Relaxed crystal structures

RuIr2Te6 (C2/m), relaxed in r2SCAN:
{"group": "C2/m", "cell": {"a": 19.938, "b": 4.027, "c": 5.388, "beta": 91}, "sites": [["Ru", "2a", 0, 0, 0], ["Ir", "4i", 0.3409, 0, 0.4878], ["Te", "4i", 0.1191, 0, 0.7898], ["Te", "4i", 0.2157, 0, 0.2636], ["Te", "4i", 0.4573, 0, 0.7185]]}

LiIrSn4 (I4/mcm), relaxed in r2SCAN:
{"group": "I4/mcm", "cell": {"a": 6.62, "c": 11.399}, "sites": [["Li", "4c", 0, 0, 0], ["Ir", "4a", 0, 0, 0.25], ["Sn", "16l", 0.1578, 0.6578, 0.135]]}

Mg2Ir5SiB2 (P4/mbm), relaxed in r2SCAN:
{"group": "P4/mbm", "cell": {"a": 9.336, "c": 2.893}, "sites": [["Mg", "4g", 0.1749, 0.6749, 0], ["Ir", "2c", 0, 0.5, 0.5], ["Ir", "8j", 0.0723, 0.2092, 0.5], ["Si", "2a", 0, 0, 0], ["B", "4g", 0.3741, 0.8741, 0]]}

Lu2Ir3Si5 (Ibam), relaxed in r2SCAN:
{"group": "Ibam", "cell": {"a": 9.955, "b": 11.268, "c": 5.75}, "sites": [["Lu", "8j", 0.2272, 0.3687, 0], ["Ir", "4a", 0, 0, 0.25], ["Ir", "8j", 0.1163, 0.6397, 0], ["Si", "4b", 0.5, 0, 0.25], ["Si", "8g", 0, 0.2264, 0.25], ["Si", "8j", 0.1556, 0.1054, 0]]}
